Relaxed point defects in TiHf3Si4O16 (P-4m2)

Each is one defect in a periodic cell, named by the atoms that it adds and removes. Nearby atoms may have rearranged, and its site needn't be the most stable one. Unless it was free, the lattice is the bulk crystal's, which may come from another functional.

One interstitial H atom (HHf12O64Si16Ti4, charge -1), loosely relaxed in r2SCAN:
97
Lattice="6.5185 6.5185 -5.9464 6.5185 -6.5185 -5.9464 -6.5185 6.5185 -5.9464" pbc="T T T"
O 5.317 6.513 -15.918
O 3.256 5.291 -14.438
O 3.274 7.715 -14.44
O 6.533 5.324 -13.755
Hf 6.504 3.261 -13.371
Si 3.268 6.503 -13.364
O 8.538 3.241 -12.957
O 4.449 3.252 -12.964
O 2.061 9.757 -12.969
O 2.011 3.256 -12.936
O 2.032 6.509 -12.298
O 4.505 6.502 -12.296
Ti 6.548 0.007 -11.879
Ti 0.097 0.095 -11.888
H 1.202 1.205 -11.877
Si 3.241 3.239 -11.888
Si 9.758 3.255 -11.897
Ti 0.009 6.546 -11.896
Si 3.258 9.755 -11.879
O 6.512 2.03 -11.479
O -0.347 2.19 -11.482
O 6.502 4.504 -11.478
O -0.009 4.596 -11.463
O -0.001 8.51 -11.47
O 0.029 10.965 -11.494
O 3.26 2.009 -10.839
O 9.759 2.058 -10.807
O 3.255 4.448 -10.812
O 3.24 8.536 -10.819
Hf 3.272 -0.048 -10.416
Hf 9.819 -0.003 -10.423
Si 6.505 3.266 -10.412
Si -0.071 3.35 -10.407
Hf 3.264 6.503 -10.404
Si -0.003 9.765 -10.419
O 1.226 0.016 -9.98
O 5.332 0.001 -10.003
O 7.732 0.01 -10.011
O 1.21 6.53 -10.009
O 5.327 6.536 -10.019
O -1.192 6.55 -10
O 1.185 3.244 -9.375
O 5.293 3.251 -9.337
O 7.718 3.271 -9.337
O -1.225 3.353 -9.272
O -1.217 9.767 -9.334
O 1.196 9.766 -9.323
Si 0.01 0.005 -8.909
Si 6.534 0.013 -8.914
Hf 3.245 3.244 -8.923
Hf 9.763 3.243 -8.914
Si 0.015 6.53 -8.915
Hf 3.248 9.766 -8.915
O -3.166 5.291 -8.557
O 3.25 -1.207 -8.499
O 3.268 1.208 -8.496
O 3.252 5.301 -8.496
O -3.268 7.702 -8.457
O 3.247 7.714 -8.505
O 6.515 5.312 -7.861
O 6.52 -1.19 -7.827
O 0.002 1.203 -7.808
O 6.532 1.21 -7.817
O 0.036 5.324 -7.83
O 0.014 7.727 -7.822
Hf 6.472 -3.25 -7.414
Si 3.259 0.001 -7.417
Hf -0.01 3.268 -7.421
Hf 6.518 3.298 -7.408
Si -3.166 6.447 -7.424
Si 3.248 6.514 -7.411
O 4.414 -3.208 -7.062
O -2.046 3.246 -6.993
O 2.046 3.25 -7.025
O 4.462 3.242 -7.013
O 2.02 0.002 -6.353
O -1.919 6.506 -6.368
O 1.993 6.514 -6.359
O 4.493 0.007 -6.348
O -4.327 6.179 -6.348
O 4.449 6.547 -6.337
Ti 0.005 0.003 -5.941
Si 3.253 3.251 -5.941
O 0.006 2.018 -5.531
O 0.007 4.491 -5.534
O 3.251 -2.048 -4.889
O 3.249 2.043 -4.859
O 3.246 4.46 -4.869
O -3.205 4.413 -4.822
Hf 3.271 -0.012 -4.461
Si 0.002 3.257 -4.466
O 1.205 0 -4.077
O -1.206 3.244 -3.384
O 1.209 3.267 -3.386
Si 0.009 0.007 -2.973
Hf 3.246 3.243 -2.961
O 0.025 1.221 -1.898

One interstitial H atom (HHf33O176Si44Ti11, charge +1), loosely relaxed in r2SCAN:
265
Lattice="0 -13.0371 5.9464 -13.0371 -6.5185 0 6.5185 -6.5185 -11.8928" pbc="T T T"
O -3.264 -10.981 -10.829
O 3.258 -8.567 -10.818
Hf -3.253 -13.036 -10.435
Si 0.005 -9.777 -10.43
O -1.186 -13.057 -10.03
O -5.304 -13.026 -9.981
O 1.203 -13.035 -10.025
O 5.324 -6.531 -10.023
O -5.315 -16.285 -9.336
O -1.203 -9.767 -9.347
O 1.207 -9.78 -9.34
O 5.312 -9.769 -9.337
Hf -3.258 -16.312 -8.924
Si -6.527 -13.034 -8.917
Si 0.011 -13.04 -8.928
Hf -3.246 -9.771 -8.941
Hf 3.257 -9.782 -8.922
O -3.261 -18.349 -8.501
O -3.253 -14.257 -8.48
O 3.263 -14.244 -8.501
O -3.137 -11.825 -8.54
O 3.267 -11.829 -8.499
O 3.238 -7.727 -8.5
O -6.518 -20.749 -7.814
O -6.52 -18.362 -7.822
O -0.001 -18.364 -7.819
O -6.538 -14.214 -7.79
O 0.01 -14.232 -7.824
O -6.581 -11.84 -7.813
O -0.002 -11.844 -7.827
O -0.007 -7.712 -7.822
Si -3.11 -13.025 -7.475
Si -3.26 -19.556 -7.418
Hf -6.524 -16.309 -7.44
Hf 0.002 -16.301 -7.437
Si 3.27 -13.038 -7.42
Hf -6.55 -9.761 -7.436
Hf 0.005 -9.776 -7.438
Si 3.197 -6.52 -7.428
O -4.477 -16.29 -7.025
O -2.05 -16.291 -7.02
O 2.049 -16.297 -7.022
O 4.47 -16.296 -7.016
O -4.475 -9.95 -6.985
O -2.051 -9.752 -7.028
O 2.047 -9.78 -7.021
O 4.468 -9.767 -7.019
O -4.461 -12.775 -6.464
H -4.641 -11.795 -6.527
O 4.496 -19.554 -6.351
O 2.028 -13.036 -6.352
O -2.033 -6.521 -6.351
O -2.024 -19.551 -6.349
O 2.023 -19.555 -6.348
O -4.496 -19.548 -6.348
O -1.989 -13.057 -6.324
O -8.596 -13.049 -6.347
O 4.501 -13.039 -6.347
O 1.987 -6.519 -6.343
Si -3.261 -22.806 -5.955
Ti 0 -19.558 -5.953
Si -3.265 -16.281 -5.952
Ti -6.516 -19.558 -5.943
Si 3.257 -16.296 -5.946
Ti -6.715 -13.072 -5.945
Ti 0.05 -13.043 -5.943
Si -3.238 -9.779 -5.936
Si 3.256 -9.777 -5.945
Ti -0.029 -6.522 -5.948
Si 3.248 -3.265 -5.943
O -6.51 -8.563 -5.555
O -6.517 -24.056 -5.537
O -6.509 -21.577 -5.537
O 0.004 -21.576 -5.549
O -6.521 -17.526 -5.549
O -0.005 -17.531 -5.545
O 0.01 -15.053 -5.544
O -6.533 -15.049 -5.542
O -6.542 -11.044 -5.541
O -0.002 -11.019 -5.544
O -0.007 -8.543 -5.545
O -3.263 -21.6 -4.872
O -3.259 -17.482 -4.867
O 3.257 -17.505 -4.869
O 3.253 -15.085 -4.871
O -3.301 -15.039 -4.911
O -9.781 -11.001 -4.875
O -3.217 -10.994 -4.861
O 3.26 -10.988 -4.872
O -3.283 -8.564 -4.881
O 3.25 -8.564 -4.872
Si -6.516 -22.816 -4.472
Hf 3.254 -19.556 -4.466
Hf -3.261 -19.545 -4.467
Si -6.524 -16.297 -4.476
Si -0.004 -16.294 -4.478
Hf 3.272 -13.037 -4.455
Si -6.522 -9.794 -4.479
Si -0.002 -9.78 -4.476
Hf -3.271 -6.511 -4.459
Hf -3.211 -13.029 -4.396
Hf 3.21 -6.523 -4.432
O -7.707 -19.556 -4.07
O -1.204 -19.56 -4.073
O 1.189 -19.554 -4.074
O -5.321 -19.545 -4.075
O -7.721 -13.055 -4.087
O -5.31 -13.042 -4.108
O 1.207 -13.036 -4.074
O -5.333 -6.52 -4.076
O -1.21 -6.524 -4.072
O 1.173 -6.521 -4.062
O -1.178 -13.042 -4.046
O -7.729 -22.806 -3.392
O -5.313 -22.826 -3.376
O -7.73 -16.294 -3.395
O -5.313 -16.291 -3.399
O -1.219 -16.277 -3.403
O 1.198 -16.298 -3.39
O -7.728 -9.783 -3.396
O -5.308 -9.799 -3.404
O -1.21 -9.775 -3.392
O 1.204 -9.78 -3.393
O 1.205 -3.267 -3.392
Si -6.512 -19.551 -2.971
Si -0.009 -19.555 -2.976
Hf -3.266 -16.3 -2.97
Hf 3.249 -16.294 -2.976
Si -6.498 -13.042 -2.996
Si 0.024 -13.038 -2.959
Hf -9.781 -9.777 -2.972
Hf -3.26 -9.77 -2.962
Hf 3.254 -9.781 -2.97
Si -6.524 -6.524 -2.972
Si -0.022 -6.521 -2.964
O -3.261 -18.353 -2.557
O 3.244 -18.347 -2.551
O -9.788 -14.244 -2.553
O 3.261 -14.245 -2.552
O -9.784 -11.835 -2.554
O 3.264 -11.833 -2.552
O -9.782 -7.727 -2.556
O -3.267 -7.724 -2.557
O -3.265 -5.311 -2.556
O -3.292 -20.775 -2.538
O -3.249 -14.241 -2.55
O -3.25 -11.835 -2.542
O -6.505 -20.749 -1.875
O -6.52 -18.357 -1.873
O -0.015 -18.36 -1.878
O -6.51 -14.234 -1.892
O 0.018 -14.233 -1.864
O -6.515 -11.847 -1.896
O 0.015 -11.842 -1.866
O -6.518 -7.722 -1.878
O -0.011 -7.715 -1.867
O -6.525 -5.329 -1.874
O -0.012 -5.325 -1.868
Si -9.774 -19.558 -1.467
Si -3.273 -19.556 -1.469
Hf -6.524 -16.294 -1.49
Hf -0.006 -16.297 -1.484
Si -9.781 -13.039 -1.464
Si -3.253 -13.04 -1.453
Hf -6.52 -9.786 -1.491
Hf -0.001 -9.777 -1.482
Si -9.782 -6.518 -1.476
Si -3.263 -6.517 -1.471
Hf -0.002 -3.261 -1.486
O -8.579 -22.818 -1.074
O -8.57 -16.294 -1.077
O -4.471 -16.296 -1.079
O -2.055 -16.297 -1.078
O 2.041 -16.301 -1.074
O -10.989 -9.776 -1.074
O -8.569 -9.781 -1.076
O -4.47 -9.782 -1.078
O -2.052 -9.778 -1.074
O 2.048 -9.779 -1.075
O -4.47 -3.261 -1.076
O -2.05 -3.255 -1.074
O -8.535 -19.563 -0.403
O -4.506 -19.548 -0.4
O -11.018 -13.037 -0.4
O -8.538 -13.04 -0.406
O -4.497 -13.041 -0.401
O -2.014 -13.041 -0.395
O 2.028 -13.04 -0.398
O -11.017 -6.519 -0.401
O -8.545 -6.521 -0.407
O -4.501 -6.52 -0.406
O -2.027 -6.519 -0.403
Ti -6.523 -19.545 0.01
Si -9.779 -16.298 0
Si -3.263 -16.295 0
Ti -6.519 -13.039 -0.002
Ti 0.007 -13.038 0.01
Si -9.779 -9.779 0
Si -3.262 -9.78 0.002
Ti -6.514 -6.525 -0.002
Ti -0.004 -6.52 0.007
Si -3.26 -3.259 -0.001
O -6.522 -17.532 0.403
O -0.011 -17.539 0.404
O -6.52 -15.057 0.397
O -0.002 -15.063 0.406
O -6.52 -11.021 0.395
O -0.002 -11.016 0.406
O -6.516 -8.546 0.398
O -0.002 -8.541 0.405
O -6.52 -4.499 0.4
O -0.002 -4.492 0.405
O 0.004 -2.013 0.404
O -9.783 -21.612 1.077
O -9.776 -17.51 1.072
O -3.264 -17.506 1.073
O -9.779 -15.088 1.074
O -3.261 -15.086 1.074
O -9.781 -10.99 1.074
O -3.26 -10.991 1.074
O -9.778 -8.57 1.078
O -3.263 -8.569 1.075
O -3.258 -4.469 1.075
Hf -9.78 -19.558 1.487
Si -6.52 -16.292 1.469
Si -0.004 -16.301 1.472
Hf -9.779 -13.041 1.486
Hf -3.26 -13.038 1.494
Si -6.518 -9.783 1.466
Si -0.002 -9.778 1.473
Hf -3.255 -6.52 1.483
Si -0.001 -3.253 1.469
O -7.714 -19.564 1.868
O -11.843 -13.038 1.874
O -7.715 -13.037 1.871
O -5.326 -13.038 1.871
O -1.194 -13.038 1.877
O 1.194 -13.039 1.874
O -1.193 -6.521 1.873
O -11.831 -16.299 2.555
O -7.726 -16.295 2.552
O -5.313 -16.294 2.552
O -1.21 -16.298 2.556
O -7.726 -9.783 2.551
O -5.313 -9.784 2.551
O -1.208 -9.778 2.558
Hf -9.779 -16.295 2.969
Hf -3.261 -16.295 2.974
Si -6.52 -13.038 2.971
Si 0 -13.038 2.975
Hf -3.26 -9.778 2.973
Si 0.001 -6.522 2.974
O -9.779 -18.348 3.39
O -9.78 -14.242 3.391
O -3.261 -14.244 3.392
O -3.26 -11.83 3.393
O -6.519 -14.231 4.073
O -0.001 -14.231 4.077
O -0.002 -11.845 4.078
Hf -6.518 -16.298 4.456
Si -3.261 -13.037 4.475
Hf -0.001 -9.777 4.46
O -10.99 -16.291 4.867
O -8.567 -16.289 4.868
Ti -0.01 -13.038 5.935
